Relaxed surfaces of TeCa2Sr10Al14O32 (I-4)

Miller indices refer to the conventional cell with roughly a = 12.3 Å, c = 12.4 Å. A slab's termination, or an adsorbate's site, needn't be the most stable one. Unless it was free, the lattice is the bulk crystal's, which may come from another functional.

A (100) slab (28 Al, 4 Ca, 64 O, 20 Sr and 2 Te atoms), relaxed in r2SCAN with the first 49 atoms held:
118
Lattice="12.2546 0 0 0 12.393 0 0 0 27.5356" pbc="T T F"
O 11.035 8.189 11.545
O 2.511 6.044 11.583
O 7.441 1.076 11.721
O 3.659 3.425 11.684
Al 9.382 7.612 11.915
Al 9.036 1.82 12.026
Al 6.127 0 12.154
Sr 0 0.216 12.154
Ca 6.127 3.23 12.154
Sr 0 5.981 12.154
Te 6.127 6.197 12.154
Ca 6.127 9.163 12.154
Al 0 9.295 12.154
Al 3.218 1.82 12.281
Al 2.873 7.612 12.393
O 4.813 1.076 12.586
O 8.596 3.425 12.624
O 9.743 6.044 12.724
O 1.22 8.189 12.762
O 8.439 8.77 12.798
O 10.041 0.867 13.054
O 11.646 10.4 13.373
Sr 9.13 10.974 13.449
O 6.56 11.317 13.468
Al 9.191 4.678 13.708
Sr 3.322 4.72 13.827
O 2.573 2.127 13.902
O 3.374 7.218 14.047
O 0.901 5.329 14.368
O 5.482 3.623 14.465
O 5.657 8.968 14.622
O 0.571 0.152 14.665
O 10.506 4.069 14.726
O 8.021 5.175 14.907
Sr 7.801 7.673 14.959
Al 12.016 10.977 15.026
Al 6.255 10.573 15.063
Sr 4.832 1.419 15.156
Al 1.555 1.518 15.217
Al 4.573 7.715 15.217
Sr 1.295 7.616 15.278
Al 12.127 4.376 15.372
Al 6.366 4.781 15.408
Sr 10.581 1.477 15.476
O 10.361 11.371 15.528
O 7.876 10.266 15.708
O 0.47 2.771 15.813
O 5.557 6.349 15.77
O 0.645 9.82 15.969
Sr 9.15 10.821 7.53
O 8.766 8.428 7.909
O 9.465 0.842 8
O 11.735 2.739 8.506
O 11.215 10.126 8.523
O 7.086 11.51 8.453
O 6.655 6.387 8.731
O 4.456 10.017 8.732
O 1.636 11.577 8.653
Sr 10.81 7.895 8.943
Sr 1.622 1.419 8.962
Sr 7.453 1.314 9.06
Al 10.603 1.479 9.093
Al 7.716 7.771 9.1
Al 12.251 4.127 9.308
Sr 4.482 7.801 9.297
Al 6.005 10.506 9.309
Al 0.115 11.104 9.313
O 4.171 5.168 9.366
Al 5.886 5.089 9.554
O 11.719 0.331 9.817
O 1.598 3.971 9.838
O 6.707 3.616 9.892
O 11.327 5.417 9.862
O 6.656 8.934 9.901
O 8.863 7.156 10.318
O 9.692 2.235 10.444
Sr 8.941 4.716 10.384
Sr 3.085 10.904 10.435
Al 3.027 4.673 10.572
O 0.569 10.418 10.949
O 5.657 11.28 10.925
O 2.202 0.871 11.289
O 3.835 8.751 11.55
O 5.278 11.517 16.143
Sr 2.954 10.789 16.244
O 2.669 0.906 16.437
O 3.562 8.369 16.537
Al 9.165 10.871 16.714
O 11.769 5.172 16.933
O 6.782 4.131 17.047
Sr 9.254 4.726 16.978
O 8.262 7.033 17.545
O 4.963 1.897 17.642
O 8.59 12.266 17.646
O 10.055 2.462 17.736
O 9.83 9.6 17.733
O 1.232 7.408 17.792
Al 3.273 1.485 18.012
Al 2.856 8.04 18.145
Al 9.552 7.959 18.082
Ca 12.223 9.362 18.11
Al 8.799 1.462 18.263
Ca 0.223 3.098 18.318
Al 6.059 3.129 18.324
Al 0.068 6.167 18.305
Sr 5.913 6.289 18.281
Sr 6.031 12.221 18.289
O 2.342 2.709 18.723
O 10.991 7.304 18.67
O 2.38 9.731 18.653
O 7.319 1.974 18.912
O 3.558 12.292 18.871
O 3.801 7 19.104
Al 2.239 11.305 19.33
O 5.326 4.264 19.379
O 0.618 5.001 19.424
Sr 3.006 4.757 19.816
Te 12.201 12.102 19.799

A (110) slab (28 Al, 4 Ca, 64 O, 20 Sr and 2 Te atoms), relaxed in r2SCAN with the first 68 atoms held:
118
Lattice="10.6529 0 0 -3.4442 10.0808 0 0 0 33.4402" pbc="T T F"
O 7.386 1.08 12.057
O 1.974 4.884 12.073
Sr 8.936 3.043 12.25
Al -1.671 6.946 12.517
O 3.197 0.877 12.628
Sr 5.251 2.118 12.657
O -0.683 5.491 12.727
O 4.737 5.553 12.684
O 7.287 6.618 12.863
Al 0.799 4.809 13.417
O 0.463 3.076 13.527
O 4.753 8.673 13.54
Al 7.82 0.285 13.582
O 6.878 3.766 13.58
Al 6.263 5.377 13.597
O -1.125 8.235 13.603
Al -0.886 9.992 13.92
O 8.99 1.376 14.41
O 6.321 0.648 14.49
Sr 3.448 6.897 14.489
Sr 7.001 8.414 14.617
O 1.089 0.477 14.735
Al 0.015 1.856 14.715
O 1.367 5.574 14.854
O 5.881 6.028 15.199
O 0.188 9.933 15.35
Al 5.326 0 15.782
Sr 7.254 2.696 15.782
Sr -0.046 7.385 15.782
O 2.291 8.43 16.214
O 0.198 2.473 16.365
O -2.216 8.136 16.711
Al 5.355 5.655 16.849
O 3.704 6.225 16.829
Sr 2.094 4.305 16.948
Sr 1.808 0.452 17.076
O 5.618 1.151 17.075
O 5.445 3.912 17.155
Al 2.693 7.432 17.644
O 3.066 2.262 18.024
Al 4.79 2.452 17.983
Al -0.541 2.625 17.968
O 8.388 2.686 17.985
O 6.366 6.473 18.037
O 1.108 6.638 17.962
Al 7.897 7.351 18.148
O 0.302 3.995 18.702
O -1.632 6.169 18.838
Sr 7.355 0.613 18.908
O 0.118 1.238 18.88
O 3.401 8.35 18.936
Al 0.065 5.705 19.048
Sr 7.039 4.399 19.315
O 5.683 2.298 19.507
O 7.587 8.488 19.491
Al 0 0 20.115
Ca 1.879 2.627 20.115
Te 3.604 5.04 20.115
Ca 5.33 7.453 20.115
O 0.338 6.12 20.723
O 5.579 9.924 20.738
Sr 1.887 8.084 20.915
Al 5.378 1.906 21.182
O 1.133 0.512 21.35
O 6.802 5.918 21.294
Sr -1.798 7.159 21.322
O 6.365 0.451 21.392
O 3.682 1.578 21.528
O 3.871 7.552 7.767
O 0.053 1.248 8.013
Sr 5.395 9.268 8.101
O 4.83 3.371 8.212
Sr 5.197 5.59 8.151
O -1.67 8.994 8.552
Al 1.504 0.599 8.651
O 8.179 1.448 9.287
Al 9.817 1.946 9.337
O 6.596 7.336 9.279
Al 3.071 7.613 9.308
O 2.767 1.477 9.382
Al 4.324 2.401 9.48
O 1.395 7.614 9.636
Al -2.555 8.023 9.69
O 3.89 9.006 10.117
O 5.383 1.144 10.207
O -0.265 3.284 10.23
O 3.809 6.218 10.207
Sr 0.354 5.643 10.266
Al 7.058 0.645 10.38
Sr 0.238 9.415 10.563
O -1.434 7.287 10.795
O 3.918 3.369 10.957
Te 0.036 0.02 11.253
Al 3.623 5.012 11.451
Ca 5.34 7.601 11.45
Ca 1.866 2.452 11.574
O 1.196 3.591 22.145
O 4.094 8.064 22.112
Al 4.426 9.861 22.097
Al 0.722 5.26 22.235
O -0.162 8.794 22.204
Al 2.662 0.336 22.309
O 5.935 3.175 22.281
Al 3.678 6.457 22.649
Al 6.276 4.928 22.685
O 1.98 6.349 22.979
O -0.729 5.71 23.065
Sr 3.316 3.247 23.316
O 4.718 5.381 23.422
O 8.458 0.62 23.452
Sr 0.033 1.717 23.517
O 2.377 1.063 23.861
O 7.406 4.825 23.976
Sr 7.394 2.456 24.427
Al -1.561 5.031 24.521
Sr 0.137 7.644 24.456
O 9.494 3.328 24.738
O -1.144 6.292 25.617

A (130) slab (42 Al, 6 Ca, 96 O, 30 Sr and 3 Te atoms), relaxed in r2SCAN with the first 71 atoms held:
177
Lattice="12.393 0 0 -6.1965 19.3762 0 0 0 28.2998" pbc="T T F"
Sr -1.477 13.369 12.037
O -2.573 15.62 11.959
O 2.771 15.836 12.052
Al 1.416 6.887 12.181
O 1.022 13.488 12.229
O 5.121 3.05 12.328
O 8.324 12.682 12.345
Al 4.376 16.542 12.282
Al 8.017 6.595 12.397
O 4.069 18.284 12.382
O 7.272 4.985 12.612
Al -1.416 16.757 12.574
O -0.152 7.486 12.835
O 4.204 9.497 12.849
Sr -4.777 15.222 12.82
Al 10.875 0.477 12.931
Al 1.518 14.995 12.96
O 9.622 6.365 13.103
O 7.064 7.873 13.054
Sr 4.777 0.617 13.158
O 0.152 16.103 13.173
O 2.573 6.272 13.318
O -0.867 11.243 13.315
Te 0 3.875 13.437
Ca 2.966 3.875 13.437
Al 6.197 3.875 13.437
Ca 9.427 3.875 13.437
O 2.573 1.478 13.557
O 5.329 15.884 13.56
Sr 4.777 7.133 13.717
O 6.349 11.024 13.702
O 9.622 1.385 13.772
O 0.867 19.254 13.821
Al -1.518 7.273 13.943
Al 7.715 12.132 13.915
O 12.241 0.264 14.04
O -1.993 17.63 14.026
Sr 1.419 11.905 14.055
O 7.272 2.765 14.263
Al 4.781 10.37 14.301
Al 8.017 1.156 14.478
O 5.121 4.701 14.547
O -2.127 8.843 14.493
O 2.127 14.445 14.53
Al -1.82 10.585 14.593
O 7.218 13.639 14.646
Al 1.416 0.863 14.694
O -3.425 11.291 14.823
Sr 4.72 13.758 14.838
O 3.623 11.506 14.916
Sr 7.673 9.151 15.181
O -4.204 16.089 15.184
O 5.175 8.959 15.3
Al -3.098 17.439 15.375
Sr 0.216 17.439 15.375
Sr 5.981 17.439 15.375
O -1.022 6.542 15.45
Sr 1.477 6.35 15.57
O -4.204 18.788 15.567
O 9.82 3.995 15.834
Sr 10.916 1.743 15.912
O 2.771 4.21 15.928
O 1.022 1.862 16.104
Al 7.612 14.638 16.057
O 8.324 1.056 16.22
Al 4.376 4.916 16.157
O -1.076 10.8 16.203
O 4.069 6.658 16.257
Al 1.82 14.345 16.272
Al -1.416 5.131 16.45
O 1.076 12.736 16.487
O 5.314 10.369 7.597
Sr 7.595 10.417 7.92
Te -0.495 14.472 7.934
Sr 4.686 5.424 8.044
O 3.946 7.685 8.251
O 8.986 8.292 8.289
O 7.089 5.88 8.395
O -2.003 10.757 8.38
O 2.33 5.102 8.596
Al -1.951 9.075 8.661
Al 4.886 9.062 8.663
O 4.894 14.665 8.744
O -5.03 16.394 8.695
Sr 1.746 7.392 8.922
Sr 4.602 12.269 8.931
Al -4.456 17.956 8.921
Al -1.382 12.292 9.045
Al 7.707 7.319 9.093
O -2.75 17.862 9.165
O 6.51 8.582 9.325
Ca 2.841 15.355 9.404
O -5.318 19.273 9.433
O 5.384 3.572 9.506
O -0.745 8.275 9.538
Ca -3.004 15.328 9.524
Al 6.148 15.426 9.607
O 2.628 17.619 9.646
O 2.58 13.139 9.808
Sr 4.687 18.624 9.822
O 7 11.571 9.94
O -2.775 12.98 9.938
O 0.215 3.323 9.999
Sr 7.573 4.295 10.026
Al 1.605 4.438 10.002
O 4.193 9.907 10.122
Al -1.843 18.842 10.193
O -0.207 11.897 10.316
O 7.354 14.421 10.439
O 4.09 1.086 10.615
Al 7.99 12.793 10.612
Al 4.398 2.896 10.701
O 8.386 6.771 10.675
O 0.97 5.885 10.822
Sr -1.503 6.178 10.834
Al 1.427 12.451 10.826
O 5.422 16.473 10.839
O 2.782 3.53 11.02
Al 11.31 2.986 11.078
O 9.827 3.848 11.07
Sr 1.476 1.428 11.176
O 2.027 8.325 11.329
O 11.286 1.261 11.406
Sr 6.373 9.755 11.44
Sr -0.132 9.713 11.507
Al 3.118 9.696 11.472
O -0.98 18.082 11.451
Sr 1.616 17.989 11.654
O 1.98 11.008 11.751
Sr 7.62 3.532 16.645
O 5.993 15.2 16.603
O -2 17.289 16.734
Al 4.665 8.22 16.809
Al 1.532 3.355 16.881
O 0.86 15.611 16.94
O 0.145 4.477 16.996
O 3.42 14.089 16.974
Sr -1.458 8.405 17.059
O -3.583 13.98 17.065
Ca 3.161 11.674 17.239
Al -0.091 11.733 17.345
Ca -3.18 11.869 17.343
O 5.455 18.848 17.395
O 5.364 4.323 17.466
O 8.66 9.358 17.481
O 3.397 9.159 17.564
O 0.279 18.666 17.565
Al 7.786 0.393 17.773
O 10.333 6.044 17.836
Al 4.819 14.768 17.843
Sr 1.633 0.321 17.919
O 0.861 7.579 17.884
O 6.071 7.97 17.858
Sr -1.573 14.939 17.902
Al 1.756 9.01 17.974
O 1.063 10.546 18.045
Al 4.276 17.986 18.244
Al -1.347 18.144 18.181
O -1.26 12.552 18.282
Al 7.663 8.346 18.386
O 2.048 2.873 18.468
O 4.221 16.308 18.546
O 3.87 0.139 18.592
O 2.803 18.771 18.581
O 7.354 1.824 18.699
Te 5.735 12.475 18.815
Sr 4.351 2.409 18.937
Sr 1.364 16.707 18.968
O 8.211 4.465 19.053
Sr 0.128 5.486 19.26
Sr 6.003 5.804 19.295
Al 9.406 5.787 19.336
O -0.913 16.848 19.263
O 8.177 7.116 19.436
Al 7.336 3.163 19.733
O 5.901 3.656 20.446
O -1.756 5.505 20.467

A (310) slab (42 Al, 6 Ca, 96 O, 30 Sr and 3 Te atoms), relaxed in r2SCAN with the first 70 atoms held:
177
Lattice="12.393 0 0 -6.1965 19.3762 0 0 0 28.3018" pbc="T T F"
O 0.867 2.092 12.072
O 4.069 3.826 12.159
Al 7.612 0.802 12.337
O 6.044 1.685 12.25
Sr 1.477 4.56 12.326
O 1.022 18.451 12.29
Sr -1.477 18.676 12.309
Al 4.376 10.551 12.424
Al -1.416 10.914 12.427
O -1.022 4.54 12.551
O -1.993 12.599 12.6
O -4.204 14.526 12.598
Al 1.82 0.799 12.7
O 2.771 9.943 12.851
O 7.272 7.745 13.008
O -2.573 9.74 12.968
Sr 10.974 2.178 13.061
Al 4.678 2.444 13.085
Al 1.518 16.961 13.057
O 3.425 1.226 13.307
O 0.152 11 13.31
Sr -4.777 16.937 13.322
O 5.329 15.948 13.408
O 8.77 1.343 13.511
O 2.573 6.408 13.614
Al -3.098 13.563 13.563
Sr 0.216 13.563 13.563
Sr 5.981 13.563 13.563
O 5.329 11.178 13.717
O 9.622 6.524 13.818
Sr 7.616 10.189 13.803
O 0.152 16.126 13.815
Al -1.518 5.307 14.04
O 1.076 0.006 14.117
Sr 4.777 5.572 14.064
Al 1.518 10.165 14.069
O -2.573 17.387 14.157
O 2.771 17.183 14.274
Al 8.017 6.952 14.425
O 8.189 12.601 14.527
O -1.993 14.528 14.525
O 5.175 3.211 14.575
Al -1.416 16.213 14.698
Al 4.376 16.576 14.701
Sr 7.673 3.191 14.8
Al 1.416 6.948 14.788
Sr -1.477 8.451 14.816
O 1.022 8.676 14.835
O -0.152 6.066 14.875
O 10.266 3.925 14.966
O 7.064 5.659 15.053
Al 0 0 15.5
Ca 3.23 0 15.5
Te 6.197 0 15.5
Ca 9.163 0 15.5
O 11.317 1.383 15.506
O 8.324 8.285 15.55
O 2.127 11.091 15.45
O 5.121 17.993 15.495
O 0.867 13.718 15.948
O 4.069 15.451 16.035
O 6.044 13.311 16.126
O 7.218 10.7 16.165
Sr 4.72 10.925 16.185
Al 7.612 12.428 16.212
Sr 1.477 16.186 16.201
Al 10.573 2.8 16.299
Al 4.781 3.163 16.303
O -1.022 16.166 16.426
O 1.993 6.776 16.473
O 8.44 7.181 7.764
Sr -1.689 7.156 8.235
O 1.008 6.882 8.293
Sr 7.821 12.157 8.29
O -0.272 9.391 8.414
O 7.075 9.871 8.387
O -2.218 11.7 8.474
O 10.485 1.119 8.746
O 8.125 2.991 8.799
Al 8.01 8.509 8.802
O 5.391 12.349 8.765
Al 1.112 8.525 8.9
Sr 7.582 5.294 9
Al 4.651 18.876 9.047
Sr 4.88 10.097 9.084
Al -1.604 10.284 9.218
O 3.656 17.617 9.433
O -6.008 18.884 9.366
O -2.778 8.963 9.523
O 5.414 4.312 9.634
O 2.573 9.126 9.559
O 0.444 15.376 9.604
Sr 6.074 1.97 9.683
Sr 0.165 2.123 9.673
Al 9.246 2.055 9.672
Al 1.223 5.898 9.674
O -3.8 13.981 9.752
Sr 1.07 17.685 9.79
Sr -1.412 13.473 9.926
O 0.153 4.547 9.962
O -0.913 19.052 10.041
Al 4.653 13.04 10.146
O 3.289 14.153 10.073
O 9.825 5.798 10.232
O 7.283 7.667 10.26
Al -4.95 17.99 10.349
O 2.756 5.586 10.421
Al 1.654 14.633 10.6
O 8.292 1.009 10.716
O 10.471 2.912 10.665
Al -1.475 4.617 10.816
Al 4.405 4.968 10.82
O -0.933 10.858 10.754
O -5.23 16.395 10.796
Sr 1.533 11.101 10.874
Al 7.538 14.606 10.908
Sr 4.445 16.019 11.044
O 4.073 11.655 11.12
O 5.899 13.941 11.11
O 0.871 13.285 11.372
Te 0.098 7.654 11.488
Ca 9.348 7.734 11.477
Al 6.201 7.726 11.601
Ca 3.109 7.824 11.628
O -4.128 18.807 11.597
O 5.043 6.404 11.702
O 5.132 9.126 11.662
O 2.122 15.917 11.809
Al 1.858 12.437 16.549
O 4.26 4.873 16.552
O 8.936 2.122 16.717
Sr -1.553 13.842 16.744
O 1.091 0.037 16.845
O 3.685 1.966 16.9
Al 7.626 9.158 16.885
Al 4.716 14.121 16.981
O 6.378 3.255 17.16
Sr 1.535 9.068 17.17
O 3.476 12.825 17.198
Sr -0.111 5.644 17.417
Sr 6.291 5.856 17.354
O -0.856 8.271 17.445
O 6.161 8.377 17.393
Al 7.397 1.899 17.464
O -0.841 3.441 17.537
Al 3.064 5.788 17.529
O -3.755 12.877 17.547
O 2.505 18.012 17.57
O -2.806 18.141 17.622
Al -1.611 16.919 17.907
Sr 1.385 2.433 18.006
O 3.645 9.772 18.025
Sr 4.801 17.136 17.951
O 1.238 11.6 18.124
O 8.817 9.436 18.166
Al 1.027 18.639 18.161
O 1.907 4.786 18.317
Al -1.902 9.273 18.28
Al -4.424 18.612 18.292
O 4.151 6.916 18.418
Al 4.803 8.538 18.514
O 5.153 14.751 18.519
O -5.372 17.238 18.732
O -0.269 17.677 18.735
Sr 4.441 0.69 18.844
O 7.114 0.879 18.809
O -2.271 15.512 18.79
Sr 7.455 14.969 18.993
Al -0.149 11.803 19.086
O -1.354 10.611 19.223
Ca 3.525 11.656 19.166
O 2.188 0.566 19.336
Ca 8.5 11.509 19.386
O -0.599 13.376 19.466
Al -2.06 14.189 19.835
O -3.419 13.436 20.444
Te 5.829 10.115 20.496
